Relaxed structures from a DFT study of H at the coincidence interface of Ir(111) with N-terminated WC-type TaN(0001)

They can include metastable forms and reference structures, such as a clean host or a free molecule. Learned potentials proposed many of the starting structures, and made any amorphous part.

A periodic cell (Ir93N52Ta39), relaxed in r2SCAN with the first 42 atoms held:
184
Lattice="10.8748 0 0 -5.4374 9.4178 0 -0.4424 0.3898 22.8331" pbc="T T T"
Ta 2.518 2.429 19.241
Ta 5.437 3.144 19.211
Ta 8.373 3.817 19.227
Ta 0.431 4.548 19.25
Ta 3.359 5.335 19.235
Ta 6.307 6.026 19.199
Ta -1.634 6.714 19.235
Ta -3.7 8.926 19.242
Ta 7.546 0.942 19.285
Ta -0.363 1.655 19.287
Ta 1.271 7.481 19.29
Ta 4.24 8.224 19.278
Ta -0.823 9.672 19.267
N 5.052 4.891 20.339
N -2.933 5.482 20.339
N 4.171 2.059 20.404
N 7.041 2.669 20.366
N -0.926 3.288 20.415
N 2.119 4.188 20.413
N -0.013 6.172 20.416
N 3.01 7.044 20.401
N 6.004 7.678 20.366
N -2.02 8.349 20.378
N 9.274 0.473 20.512
N 1.413 1.151 20.454
N 0.789 9.212 20.477
Ir 5.238 0.463 22.201
Ir -0.283 5.341 22.249
Ir -0.427 0.524 22.306
Ir 2.227 0.54 22.324
Ir 7.886 0.484 22.339
Ir 3.841 2.701 22.312
Ir 6.597 2.845 22.31
Ir -1.568 2.986 22.341
Ir 2.414 5.045 22.276
Ir 5.122 5.132 22.324
Ir -3.023 5.276 22.327
Ir 3.671 7.456 22.255
Ir -4.503 7.576 22.338
Ir -1.763 7.695 22.265
Ir 1.035 7.58 22.386
Ir 1.052 2.857 22.463
Ir -1.247 8.753 1.645
Ir 0.118 1.695 1.721
Ir 2.86 1.653 1.712
Ir 5.601 1.657 1.657
Ir 8.314 1.708 1.679
Ir 1.485 4.05 1.704
Ir 4.22 3.994 1.667
Ir 6.936 4.04 1.653
Ir -1.227 4.09 1.685
Ir 2.836 6.35 1.668
Ir -2.61 6.415 1.665
Ir 0.105 6.415 1.679
Ir 5.535 6.364 1.665
Ir -4 8.736 1.691
Ir 1.5 8.75 1.68
Ir 4.2 8.731 1.686
Ir 1.486 0.903 3.92
Ir 4.219 0.888 3.879
Ir 6.927 0.893 3.885
Ir 9.631 0.905 3.909
Ir 2.854 3.233 3.883
Ir 5.57 3.24 3.884
Ir 0.119 3.27 3.907
Ir 8.275 3.259 3.887
Ir -1.245 5.62 3.903
Ir 1.492 5.595 3.908
Ir 4.2 5.587 3.888
Ir 6.912 5.602 3.884
Ir 5.548 7.949 3.901
Ir -2.588 7.965 3.889
Ir 0.14 7.967 3.911
Ir 2.85 7.954 3.879
Ir 0.127 0.117 6.101
Ir 2.854 0.118 6.107
Ir 5.577 0.106 6.129
Ir -1.244 2.477 6.123
Ir 1.478 2.476 6.129
Ir 4.208 2.465 6.124
Ir 6.921 2.467 6.125
Ir -2.604 4.827 6.125
Ir 0.12 4.833 6.126
Ir 2.834 4.817 6.129
Ir 5.56 4.806 6.119
Ir -3.947 7.177 6.101
Ir -1.23 7.184 6.112
Ir 1.487 7.171 6.12
Ir 4.207 7.163 6.106
Ir 2.845 9.515 6.12
Ir 0.073 1.698 8.321
Ir 2.839 1.706 8.334
Ir 8.239 1.661 8.338
Ir 6.895 4.028 8.342
Ir 5.579 6.347 8.324
Ir -2.55 6.445 8.336
Ir 0.145 6.402 8.334
Ir 4.219 8.707 8.303
Ir -3.94 8.769 8.3
Ir -1.188 8.782 8.336
Ir 5.579 1.672 8.355
Ir 4.181 4.002 8.35
Ir -1.289 4.089 8.371
Ir 1.433 4.053 8.365
Ir 2.837 6.338 8.357
Ir 1.498 8.667 8.387
Ir -2.523 8.094 10.445
Ir 9.58 0.809 10.469
Ir 1.424 0.948 10.456
Ir 4.206 1.08 10.503
Ir 7.995 3.107 10.537
Ir -0.103 3.263 10.499
Ir 2.657 3.325 10.527
Ir 4.399 5.412 10.517
Ir 7.111 5.64 10.528
Ir -1.016 5.895 10.524
Ir 2.986 7.78 10.482
Ir 5.641 7.928 10.452
Ir 6.872 0.657 10.562
N -0.003 6.261 12.234
N 4.249 1.924 12.299
N 7.139 2.681 12.293
N 2.147 4.061 12.302
N 5.019 4.808 12.301
N -2.946 5.538 12.343
N 2.914 7.077 12.319
N 0.891 9.21 12.28
N 9.29 0.512 12.416
N 1.296 1.157 12.422
N -0.714 3.304 12.38
N 5.852 7.781 12.418
N -2.127 8.403 12.366
Ta 0.463 4.603 13.446
Ta 3.359 5.331 13.447
Ta 1.236 7.484 13.434
Ta -0.807 9.64 13.448
Ta 7.549 0.975 13.484
Ta 2.571 2.407 13.478
Ta 5.472 3.135 13.472
Ta 8.409 3.84 13.48
Ta 6.268 6.015 13.475
Ta -1.644 6.717 13.464
Ta 4.18 8.204 13.527
Ta -3.729 8.914 13.544
Ta -0.378 1.685 13.559
N 2.123 4.109 14.948
N 5.042 4.83 14.949
N 0.025 6.261 14.944
N 9.215 0.473 15.009
N 1.292 1.199 15.007
N 4.211 1.922 14.956
N 7.137 2.64 14.96
N -0.809 3.362 14.988
N -2.896 5.523 14.957
N 2.94 6.999 14.967
N 5.873 7.713 14.994
N -2.06 8.432 14.976
N 0.847 9.166 14.953
Ta 5.459 3.128 16.348
Ta 7.55 0.95 16.385
Ta -0.39 1.678 16.405
Ta 2.537 2.41 16.369
Ta 8.393 3.844 16.362
Ta 0.443 4.577 16.358
Ta 3.364 5.309 16.352
Ta 6.298 6.024 16.353
Ta -1.643 6.745 16.355
Ta 1.275 7.476 16.363
Ta 4.201 8.2 16.39
Ta -3.732 8.923 16.384
Ta -0.81 9.649 16.364
N 5.03 4.827 17.732
N -2.898 5.535 17.738
N 9.233 0.466 17.814
N 1.293 1.2 17.781
N 4.204 1.928 17.762
N 7.129 2.625 17.759
N -0.812 3.359 17.773
N 2.103 4.106 17.756
N 0.029 6.265 17.771
N 2.934 7 17.776
N 5.886 7.72 17.762
N -2.047 8.445 17.762
N 0.858 9.165 17.802

A slab (HIr93N52Ta39), relaxed in r2SCAN with the first 42 atoms held:
185
Lattice="10.8748 0 0 -5.4374 9.4178 0 0 0 33.91" pbc="T T F"
Ta 2.518 2.429 13.333
Ta 5.437 3.144 13.303
Ta 8.373 3.817 13.319
Ta 0.431 4.548 13.342
Ta 3.359 5.335 13.327
Ta 6.307 6.026 13.291
Ta -1.634 6.714 13.327
Ta -3.7 8.926 13.334
Ta 4.614 0.254 13.359
Ta 7.546 0.942 13.377
Ta -0.363 1.655 13.379
Ta 1.271 7.481 13.382
Ta 4.24 8.224 13.37
N 5.052 4.891 14.431
N -2.933 5.482 14.431
N 1.413 1.151 14.546
N 4.171 2.059 14.496
N 7.041 2.669 14.458
N -0.926 3.288 14.507
N 2.119 4.188 14.505
N -0.013 6.172 14.508
N 3.01 7.044 14.493
N 6.004 7.678 14.458
N -2.02 8.349 14.47
N 9.274 0.473 14.604
N 0.789 9.212 14.569
Ir 5.238 0.463 16.293
Ir -0.283 5.341 16.341
Ir 3.671 7.456 16.347
Ir 2.227 0.54 16.417
Ir 7.886 0.484 16.431
Ir 10.448 0.524 16.398
Ir 3.841 2.701 16.404
Ir 6.597 2.845 16.402
Ir -1.568 2.986 16.433
Ir 2.414 5.045 16.368
Ir 5.122 5.132 16.416
Ir -3.023 5.276 16.419
Ir 6.372 7.576 16.43
Ir -1.763 7.695 16.357
Ir 1.035 7.58 16.478
Ir 1.052 2.857 16.555
H -2.077 8.438 5.4
N -2.074 8.436 6.417
N 9.216 0.467 6.543
N 1.323 1.175 6.514
N 4.127 1.876 6.501
N 7.123 2.659 6.527
N -0.803 3.367 6.53
N 2.103 4.125 6.498
N 5.012 4.787 6.48
N -2.919 5.581 6.494
N 0.025 6.351 6.512
N 2.992 6.98 6.509
N 5.937 7.667 6.505
N 0.819 9.13 6.521
Ta 6.264 5.968 7.449
Ta 4.664 0.268 7.54
Ta 7.532 0.957 7.533
Ta -0.386 1.664 7.535
Ta 2.502 2.454 7.483
Ta 5.458 3.072 7.503
Ta 8.409 3.858 7.518
Ta 0.407 4.596 7.515
Ta 3.369 5.297 7.482
Ta -1.635 6.685 7.533
Ta 1.346 7.47 7.5
Ta 4.238 8.236 7.532
Ta -3.807 8.935 7.54
N -2.063 8.44 8.991
N 9.229 0.474 9.123
N 1.252 1.197 9.105
N 4.242 1.922 9.095
N 7.141 2.627 9.103
N -0.813 3.358 9.11
N 2.114 4.083 9.091
N 5.049 4.828 9.071
N -2.878 5.516 9.085
N 0.019 6.234 9.101
N 2.937 7.009 9.102
N 5.854 7.762 9.101
N 0.876 9.185 9.112
Ta 5.464 3.13 10.45
Ta 3.366 5.307 10.449
Ta 6.301 6.034 10.429
Ta -1.645 6.746 10.448
Ta 4.63 0.232 10.461
Ta 7.557 0.951 10.488
Ta -0.393 1.676 10.489
Ta 2.536 2.402 10.455
Ta 8.392 3.841 10.461
Ta 0.443 4.569 10.469
Ta 1.274 7.475 10.474
Ta 4.203 8.205 10.48
Ta -3.738 8.929 10.456
N 5.035 4.834 11.829
N -2.9 5.54 11.834
N 9.237 0.464 11.913
N 1.291 1.194 11.873
N 4.204 1.926 11.862
N 7.129 2.625 11.863
N -0.813 3.352 11.875
N 2.107 4.101 11.859
N 0.024 6.265 11.879
N 2.937 7 11.88
N 5.891 7.723 11.853
N -2.052 8.446 11.856
N 0.857 9.166 11.908
Ir 2.42 2.054 18.638
Ir 5.154 2.053 18.586
Ir 7.865 2.095 18.606
Ir 1.044 4.443 18.623
Ir 3.782 4.393 18.592
Ir 6.493 4.43 18.581
Ir -1.672 4.475 18.61
Ir 2.398 6.745 18.591
Ir -3.054 6.806 18.591
Ir -0.34 6.807 18.605
Ir 5.097 6.755 18.591
Ir -4.442 9.129 18.623
Ir 1.051 9.144 18.603
Ir 3.755 9.121 18.612
Ir -1.697 9.15 18.572
Ir -0.325 2.087 18.655
Ir 1.043 1.293 20.845
Ir 3.765 1.279 20.811
Ir 6.475 1.282 20.815
Ir 9.189 1.287 20.831
Ir 2.407 3.637 20.812
Ir 5.125 3.637 20.815
Ir 7.836 3.646 20.815
Ir -0.317 3.662 20.834
Ir -1.685 6.009 20.829
Ir 1.043 5.997 20.83
Ir 3.754 5.989 20.813
Ir 6.473 5.997 20.813
Ir 2.392 8.348 20.81
Ir 5.1 8.346 20.826
Ir -3.038 8.352 20.826
Ir -0.32 8.355 20.833
Ir 5.124 0.498 23.044
Ir 7.835 0.497 23.044
Ir 3.761 2.862 23.043
Ir 6.475 2.861 23.043
Ir 2.386 5.219 23.046
Ir 5.115 5.206 23.041
Ir 7.835 5.218 23.045
Ir 3.755 7.561 23.035
Ir 2.407 0.514 23.057
Ir 10.552 0.498 23.068
Ir 1.047 2.862 23.062
Ir 9.19 2.858 23.054
Ir -0.321 5.21 23.06
Ir -1.688 7.58 23.064
Ir 1.033 7.569 23.068
Ir 6.478 7.562 23.05
Ir -0.308 2.076 25.234
Ir 7.809 2.064 25.238
Ir -1.669 4.438 25.235
Ir -3.025 6.794 25.241
Ir 5.096 6.765 25.236
Ir -4.389 9.149 25.234
Ir 3.75 9.131 25.225
Ir 2.415 2.084 25.254
Ir 5.115 2.078 25.272
Ir 3.758 4.428 25.271
Ir 6.442 4.41 25.276
Ir 1.031 4.474 25.287
Ir -0.322 6.787 25.293
Ir 2.342 6.78 25.285
Ir -1.645 9.116 25.291
Ir 1.005 9.095 25.295
Ir 1.067 1.309 27.417
Ir 3.791 1.296 27.379
Ir 6.434 1.281 27.384
Ir 9.198 1.302 27.416
Ir -0.356 3.61 27.393
Ir 7.847 3.609 27.386
Ir 2.417 3.677 27.376
Ir -1.814 5.924 27.382
Ir 3.728 5.964 27.381
Ir 6.449 6.03 27.386
Ir -3.091 8.342 27.396
Ir 2.509 8.418 27.384
Ir 5.124 8.351 27.414

A slab (HIr93N52Ta39), relaxed in r2SCAN with the first 42 atoms held:
185
Lattice="10.8748 0 0 -5.4374 9.4178 0 0 0 33.91" pbc="T T F"
Ta 2.518 2.429 13.333
Ta 5.437 3.144 13.303
Ta 8.373 3.817 13.319
Ta 0.431 4.548 13.342
Ta 3.359 5.335 13.327
Ta 6.307 6.026 13.291
Ta -1.634 6.714 13.327
Ta -3.7 8.926 13.334
Ta 4.614 0.254 13.359
Ta 7.546 0.942 13.377
Ta -0.363 1.655 13.379
Ta 1.271 7.481 13.382
Ta 4.24 8.224 13.37
N 5.052 4.891 14.431
N -2.933 5.482 14.431
N 1.413 1.151 14.546
N 4.171 2.059 14.496
N 7.041 2.669 14.458
N -0.926 3.288 14.507
N 2.119 4.188 14.505
N -0.013 6.172 14.508
N 3.01 7.044 14.493
N 6.004 7.678 14.458
N -2.02 8.349 14.47
N 9.274 0.473 14.604
N 0.789 9.212 14.569
Ir 5.238 0.463 16.293
Ir -0.283 5.341 16.341
Ir 3.671 7.456 16.347
Ir 2.227 0.54 16.417
Ir 7.886 0.484 16.431
Ir 10.448 0.524 16.398
Ir 3.841 2.701 16.404
Ir 6.597 2.845 16.402
Ir -1.568 2.986 16.433
Ir 2.414 5.045 16.368
Ir 5.122 5.132 16.416
Ir -3.023 5.276 16.419
Ir 6.372 7.576 16.43
Ir -1.763 7.695 16.357
Ir 1.035 7.58 16.478
Ir 1.052 2.857 16.555
N 9.226 0.483 6.527
N 1.279 1.205 6.517
N 4.205 1.928 6.51
N 7.135 2.653 6.512
N -0.811 3.378 6.517
N 2.118 4.103 6.511
N 5.044 4.825 6.499
N -2.903 5.549 6.502
N 0.025 6.276 6.518
N 2.954 7.001 6.521
N 5.879 7.722 6.51
N -2.07 8.447 6.513
N 0.858 9.174 6.527
Ta 4.619 0.231 7.511
Ta 7.551 0.958 7.52
Ta -0.394 1.684 7.52
Ta 2.531 2.405 7.506
Ta 5.458 3.126 7.494
Ta 8.393 3.853 7.498
Ta 0.45 4.579 7.508
Ta 3.373 5.303 7.5
Ta 6.297 6.027 7.487
Ta -1.647 6.752 7.499
Ta 1.284 7.479 7.519
Ta 4.206 8.208 7.516
Ta -3.746 8.929 7.505
N 9.227 0.471 9.108
N 1.277 1.196 9.098
N 4.204 1.915 9.089
N 7.136 2.632 9.09
N -0.809 3.36 9.096
N 2.112 4.094 9.09
N 5.038 4.82 9.076
N -2.897 5.538 9.078
N 0.032 6.268 9.096
N 2.949 7.003 9.1
N 5.878 7.726 9.088
N -2.06 8.442 9.091
N 0.866 9.162 9.107
Ta 5.459 3.126 10.446
Ta 6.299 6.028 10.439
Ta 4.627 0.231 10.468
Ta 7.555 0.95 10.481
Ta -0.391 1.675 10.481
Ta 2.531 2.406 10.462
Ta 8.392 3.844 10.452
Ta 0.442 4.574 10.464
Ta 3.365 5.307 10.454
Ta -1.644 6.749 10.454
Ta 1.28 7.477 10.481
Ta 4.209 8.203 10.474
Ta -3.735 8.926 10.46
N 5.034 4.828 11.832
N -2.899 5.535 11.834
N 9.237 0.465 11.908
N 1.288 1.196 11.873
N 4.203 1.928 11.863
N 7.131 2.625 11.857
N -0.815 3.352 11.87
N 2.103 4.104 11.861
N 0.028 6.265 11.88
N 2.942 7.003 11.88
N 5.889 7.721 11.854
N -2.052 8.447 11.861
N 0.861 9.167 11.909
Ir 2.424 2.053 18.637
Ir 5.158 2.053 18.585
Ir 7.868 2.094 18.606
Ir 1.048 4.442 18.623
Ir 3.785 4.392 18.593
Ir 6.496 4.43 18.581
Ir -1.669 4.474 18.61
Ir 2.4 6.744 18.592
Ir -3.051 6.805 18.592
Ir -0.337 6.805 18.605
Ir 5.1 6.757 18.592
Ir -4.439 9.128 18.622
Ir -1.694 9.15 18.571
Ir 1.054 9.143 18.603
Ir 3.759 9.119 18.612
Ir -0.322 2.085 18.655
Ir 1.048 1.291 20.845
Ir 3.77 1.276 20.81
Ir 6.479 1.279 20.814
Ir 9.193 1.287 20.832
Ir 2.413 3.634 20.812
Ir 5.131 3.634 20.814
Ir 7.842 3.643 20.816
Ir -0.312 3.659 20.834
Ir -1.68 6.006 20.831
Ir 1.048 5.994 20.831
Ir 3.758 5.985 20.812
Ir 6.479 5.993 20.813
Ir -3.032 8.349 20.826
Ir 2.396 8.346 20.809
Ir 5.105 8.343 20.826
Ir -0.314 8.352 20.833
Ir 5.129 0.494 23.045
Ir 7.841 0.493 23.043
Ir 3.769 2.858 23.041
Ir 6.482 2.857 23.043
Ir 2.393 5.214 23.046
Ir 5.122 5.203 23.039
Ir 7.841 5.215 23.047
Ir 3.76 7.557 23.036
Ir 6.48 7.561 23.043
Ir 2.412 0.509 23.056
Ir 10.559 0.488 23.06
Ir 1.053 2.855 23.061
Ir 9.197 2.854 23.058
Ir -0.315 5.205 23.06
Ir -1.682 7.576 23.065
Ir 1.039 7.566 23.069
Ir -0.298 2.081 25.239
Ir 7.821 2.063 25.239
Ir -1.66 4.434 25.238
Ir -3.012 6.791 25.246
Ir 5.109 6.764 25.233
Ir -4.379 9.149 25.236
Ir 3.761 9.131 25.224
Ir 2.423 2.083 25.253
Ir 5.125 2.072 25.268
Ir 3.771 4.424 25.268
Ir 6.453 4.408 25.273
Ir 1.044 4.468 25.281
Ir -0.313 6.782 25.286
Ir 2.352 6.776 25.285
Ir -1.638 9.112 25.293
Ir 1.013 9.091 25.295
Ir 1.08 1.311 27.414
Ir 3.804 1.293 27.378
Ir 6.44 1.277 27.384
Ir 9.205 1.292 27.415
Ir -0.34 3.61 27.426
Ir 7.833 3.599 27.385
Ir 2.448 3.671 27.375
Ir -1.808 5.921 27.404
Ir 3.733 5.955 27.381
Ir 6.452 6.029 27.385
Ir -3.086 8.34 27.398
Ir 5.131 8.347 27.412
Ir 2.518 8.41 27.382
H -0.45 5.158 28.304

A slab (HIr93N52Ta39), relaxed in r2SCAN with the first 42 atoms held:
185
Lattice="10.8748 0 0 -5.4374 9.4178 0 0 0 33.91" pbc="T T F"
Ta 2.518 2.429 13.333
Ta 5.437 3.144 13.303
Ta 8.373 3.817 13.319
Ta 0.431 4.548 13.342
Ta 3.359 5.335 13.327
Ta 6.307 6.026 13.291
Ta -1.634 6.714 13.327
Ta -3.7 8.926 13.334
Ta 4.614 0.254 13.359
Ta 7.546 0.942 13.377
Ta -0.363 1.655 13.379
Ta 1.271 7.481 13.382
Ta 4.24 8.224 13.37
N 5.052 4.891 14.431
N -2.933 5.482 14.431
N 1.413 1.151 14.546
N 4.171 2.059 14.496
N 7.041 2.669 14.458
N -0.926 3.288 14.507
N 2.119 4.188 14.505
N -0.013 6.172 14.508
N 3.01 7.044 14.493
N 6.004 7.678 14.458
N -2.02 8.349 14.47
N 9.274 0.473 14.604
N 0.789 9.212 14.569
Ir 5.238 0.463 16.293
Ir -0.283 5.341 16.341
Ir 3.671 7.456 16.347
Ir 2.227 0.54 16.417
Ir 7.886 0.484 16.431
Ir 10.448 0.524 16.398
Ir 3.841 2.701 16.404
Ir 6.597 2.845 16.402
Ir -1.568 2.986 16.433
Ir 2.414 5.045 16.368
Ir 5.122 5.132 16.416
Ir -3.023 5.276 16.419
Ir 6.372 7.576 16.43
Ir -1.763 7.695 16.357
Ir 1.035 7.58 16.478
Ir 1.052 2.857 16.555
N 9.226 0.483 6.527
N 1.279 1.205 6.517
N 4.205 1.928 6.51
N 7.135 2.653 6.512
N -0.811 3.379 6.517
N 2.118 4.103 6.511
N 5.044 4.825 6.499
N -2.903 5.55 6.502
N 0.025 6.277 6.518
N 2.954 7.001 6.521
N 5.879 7.722 6.51
N -2.07 8.447 6.513
N 0.858 9.174 6.527
Ta 4.619 0.231 7.51
Ta 7.551 0.958 7.52
Ta -0.394 1.684 7.52
Ta 2.531 2.405 7.506
Ta 5.458 3.126 7.494
Ta 8.393 3.853 7.498
Ta 0.45 4.579 7.508
Ta 3.373 5.303 7.5
Ta 6.297 6.027 7.487
Ta -1.647 6.752 7.499
Ta 1.284 7.479 7.519
Ta 4.206 8.209 7.517
Ta -3.747 8.929 7.505
N 9.227 0.471 9.108
N 1.276 1.196 9.098
N 4.204 1.915 9.089
N 7.136 2.632 9.09
N -0.809 3.36 9.096
N 2.111 4.094 9.09
N 5.038 4.82 9.076
N -2.897 5.538 9.078
N 0.032 6.267 9.096
N 2.949 7.003 9.1
N 5.878 7.726 9.088
N -2.06 8.442 9.091
N 0.866 9.162 9.107
Ta 5.459 3.126 10.446
Ta 6.299 6.028 10.439
Ta 4.627 0.231 10.468
Ta 7.555 0.95 10.481
Ta -0.391 1.675 10.481
Ta 2.531 2.406 10.462
Ta 8.392 3.844 10.452
Ta 0.442 4.574 10.464
Ta 3.365 5.307 10.454
Ta -1.644 6.749 10.454
Ta 1.28 7.477 10.481
Ta 4.209 8.203 10.474
Ta -3.735 8.926 10.46
N 5.034 4.828 11.832
N -2.899 5.535 11.834
N 9.237 0.465 11.908
N 1.288 1.196 11.873
N 4.203 1.928 11.863
N 7.131 2.625 11.857
N -0.815 3.352 11.87
N 2.103 4.104 11.861
N 0.027 6.265 11.88
N 2.942 7.003 11.88
N 5.889 7.721 11.854
N -2.051 8.447 11.861
N 0.861 9.167 11.909
Ir 2.42 2.052 18.639
Ir 5.155 2.051 18.585
Ir 7.867 2.092 18.605
Ir 1.047 4.44 18.625
Ir 3.783 4.391 18.593
Ir 6.495 4.429 18.581
Ir -1.671 4.474 18.611
Ir 2.399 6.743 18.591
Ir -3.052 6.805 18.591
Ir -0.338 6.805 18.605
Ir 5.098 6.753 18.591
Ir -4.439 9.128 18.623
Ir -1.694 9.149 18.572
Ir 1.053 9.142 18.603
Ir 3.757 9.118 18.611
Ir -0.321 2.085 18.654
Ir 3.77 1.276 20.81
Ir 6.479 1.279 20.815
Ir 9.192 1.284 20.829
Ir 2.413 3.634 20.813
Ir 5.131 3.634 20.813
Ir 7.839 3.643 20.813
Ir -0.314 3.659 20.835
Ir -1.68 6.007 20.829
Ir 1.048 5.994 20.83
Ir 3.759 5.986 20.812
Ir 6.478 5.995 20.812
Ir -3.032 8.349 20.826
Ir 2.396 8.346 20.81
Ir 5.105 8.342 20.825
Ir -0.315 8.353 20.835
Ir 1.045 1.289 20.85
Ir 5.13 0.498 23.049
Ir 7.843 0.495 23.044
Ir 3.765 2.863 23.038
Ir 6.482 2.86 23.041
Ir 9.201 2.859 23.046
Ir 2.392 5.217 23.049
Ir 5.12 5.201 23.04
Ir 7.841 5.215 23.044
Ir 3.761 7.556 23.034
Ir 6.484 7.558 23.049
Ir 2.416 0.513 23.057
Ir 10.563 0.496 23.063
Ir 1.054 2.859 23.067
Ir -0.314 5.208 23.06
Ir -1.681 7.577 23.065
Ir 1.041 7.565 23.069
Ir -0.308 2.067 25.233
Ir 7.819 2.06 25.23
Ir -1.664 4.431 25.233
Ir -3.017 6.79 25.24
Ir 5.104 6.76 25.234
Ir -4.382 9.144 25.233
Ir 3.759 9.126 25.217
Ir 2.428 2.079 25.258
Ir 5.13 2.075 25.29
Ir 3.766 4.422 25.272
Ir 6.448 4.404 25.274
Ir 1.038 4.469 25.286
Ir -0.314 6.784 25.292
Ir 2.351 6.783 25.29
Ir -1.636 9.111 25.289
Ir 1.02 9.098 25.281
Ir 1.069 1.306 27.416
Ir 3.772 1.28 27.379
Ir 6.439 1.251 27.409
Ir 9.229 1.295 27.41
Ir -0.352 3.606 27.392
Ir 7.849 3.597 27.381
Ir 2.422 3.674 27.376
Ir -1.807 5.913 27.38
Ir 3.735 5.959 27.382
Ir 6.458 6.022 27.386
Ir -3.083 8.335 27.394
Ir 5.133 8.34 27.412
Ir 2.514 8.387 27.422
H 1.285 9.287 28.448

A slab (HIr93N52Ta39), relaxed in r2SCAN with the first 42 atoms held:
185
Lattice="10.8748 0 0 -5.4374 9.4178 0 0 0 33.91" pbc="T T F"
Ta 2.518 2.429 13.333
Ta 5.437 3.144 13.303
Ta 8.373 3.817 13.319
Ta 0.431 4.548 13.342
Ta 3.359 5.335 13.327
Ta 6.307 6.026 13.291
Ta -1.634 6.714 13.327
Ta -3.7 8.926 13.334
Ta 4.614 0.254 13.359
Ta 7.546 0.942 13.377
Ta -0.363 1.655 13.379
Ta 1.271 7.481 13.382
Ta 4.24 8.224 13.37
N 5.052 4.891 14.431
N -2.933 5.482 14.431
N 1.413 1.151 14.546
N 4.171 2.059 14.496
N 7.041 2.669 14.458
N -0.926 3.288 14.507
N 2.119 4.188 14.505
N -0.013 6.172 14.508
N 3.01 7.044 14.493
N 6.004 7.678 14.458
N -2.02 8.349 14.47
N 9.274 0.473 14.604
N 0.789 9.212 14.569
Ir 5.238 0.463 16.293
Ir -0.283 5.341 16.341
Ir 3.671 7.456 16.347
Ir 2.227 0.54 16.417
Ir 7.886 0.484 16.431
Ir 10.448 0.524 16.398
Ir 3.841 2.701 16.404
Ir 6.597 2.845 16.402
Ir -1.568 2.986 16.433
Ir 2.414 5.045 16.368
Ir 5.122 5.132 16.416
Ir -3.023 5.276 16.419
Ir 6.372 7.576 16.43
Ir -1.763 7.695 16.357
Ir 1.035 7.58 16.478
Ir 1.052 2.857 16.555
N 9.226 0.483 6.527
N 1.279 1.205 6.517
N 4.205 1.928 6.51
N 7.135 2.653 6.512
N -0.811 3.379 6.517
N 2.118 4.103 6.511
N 5.044 4.825 6.499
N -2.903 5.55 6.502
N 0.025 6.276 6.518
N 2.954 7.001 6.521
N 5.879 7.722 6.51
N -2.07 8.447 6.513
N 0.858 9.174 6.527
Ta 4.619 0.231 7.51
Ta 7.551 0.957 7.52
Ta -0.394 1.684 7.52
Ta 2.531 2.405 7.506
Ta 5.458 3.126 7.494
Ta 8.392 3.853 7.498
Ta 0.45 4.579 7.508
Ta 3.373 5.303 7.5
Ta 6.297 6.027 7.487
Ta -1.647 6.752 7.499
Ta 1.284 7.479 7.519
Ta 4.206 8.209 7.516
Ta -3.747 8.929 7.505
N 9.227 0.471 9.108
N 1.276 1.196 9.098
N 4.204 1.915 9.088
N 7.136 2.632 9.09
N -0.809 3.36 9.096
N 2.112 4.094 9.09
N 5.038 4.82 9.076
N -2.897 5.538 9.078
N 0.032 6.267 9.096
N 2.949 7.003 9.1
N 5.878 7.726 9.088
N -2.06 8.442 9.091
N 0.866 9.162 9.107
Ta 5.459 3.126 10.446
Ta 6.299 6.028 10.439
Ta 4.627 0.231 10.468
Ta 7.555 0.95 10.48
Ta -0.391 1.675 10.481
Ta 2.531 2.406 10.462
Ta 8.392 3.844 10.452
Ta 0.442 4.574 10.464
Ta 3.365 5.307 10.454
Ta -1.644 6.749 10.454
Ta 1.28 7.477 10.481
Ta 4.209 8.203 10.474
Ta -3.735 8.926 10.46
N 5.034 4.828 11.832
N -2.899 5.535 11.834
N 9.237 0.465 11.908
N 1.288 1.196 11.873
N 4.203 1.928 11.863
N 7.131 2.625 11.857
N -0.815 3.352 11.87
N 2.103 4.104 11.861
N 0.027 6.265 11.88
N 2.942 7.003 11.88
N 5.889 7.721 11.854
N -2.051 8.447 11.861
N 0.861 9.167 11.909
Ir 2.423 2.053 18.636
Ir 5.157 2.051 18.585
Ir 7.866 2.094 18.605
Ir 1.046 4.443 18.623
Ir 3.783 4.391 18.591
Ir 6.495 4.429 18.581
Ir -1.67 4.475 18.61
Ir 2.399 6.744 18.591
Ir -3.051 6.805 18.591
Ir -0.339 6.806 18.607
Ir 5.099 6.753 18.591
Ir -4.439 9.127 18.625
Ir -1.694 9.148 18.572
Ir 1.053 9.142 18.603
Ir 3.758 9.12 18.61
Ir -0.323 2.086 18.656
Ir 1.047 1.29 20.845
Ir 3.769 1.276 20.809
Ir 6.479 1.279 20.814
Ir 9.191 1.284 20.83
Ir 2.412 3.635 20.811
Ir 5.129 3.634 20.814
Ir 7.84 3.644 20.814
Ir -0.312 3.658 20.833
Ir -1.68 6.007 20.833
Ir 1.047 5.996 20.832
Ir 3.757 5.986 20.812
Ir 6.477 5.994 20.812
Ir 2.396 8.346 20.809
Ir 5.103 8.343 20.825
Ir -3.034 8.35 20.824
Ir -0.315 8.351 20.837
Ir 5.129 0.493 23.045
Ir 7.841 0.495 23.04
Ir 3.767 2.859 23.04
Ir 6.48 2.859 23.042
Ir 2.389 5.217 23.046
Ir 5.121 5.201 23.04
Ir 7.841 5.215 23.046
Ir 3.761 7.558 23.031
Ir 6.484 7.557 23.048
Ir 2.412 0.512 23.052
Ir 10.557 0.495 23.065
Ir 1.053 2.858 23.057
Ir 9.195 2.857 23.052
Ir -0.316 5.205 23.063
Ir -1.683 7.578 23.068
Ir 1.035 7.564 23.082
Ir -0.303 2.071 25.229
Ir 7.815 2.064 25.239
Ir -1.664 4.432 25.236
Ir -3.021 6.79 25.242
Ir 5.105 6.759 25.236
Ir -4.385 9.145 25.229
Ir 3.759 9.128 25.221
Ir 2.421 2.081 25.251
Ir 5.121 2.076 25.273
Ir 3.766 4.423 25.271
Ir 6.449 4.407 25.28
Ir 1.045 4.458 25.28
Ir -0.294 6.797 25.334
Ir 2.362 6.776 25.282
Ir -1.645 9.126 25.285
Ir 1.019 9.104 25.29
H -0.305 6.787 27.135
Ir 1.072 1.304 27.415
Ir 3.797 1.292 27.379
Ir 6.437 1.271 27.385
Ir 9.204 1.301 27.413
Ir -0.349 3.592 27.392
Ir 7.848 3.596 27.392
Ir 2.424 3.673 27.377
Ir -1.822 5.912 27.384
Ir 3.728 5.959 27.382
Ir 6.445 6.025 27.393
Ir -3.096 8.344 27.395
Ir 5.134 8.345 27.412
Ir 2.521 8.416 27.384
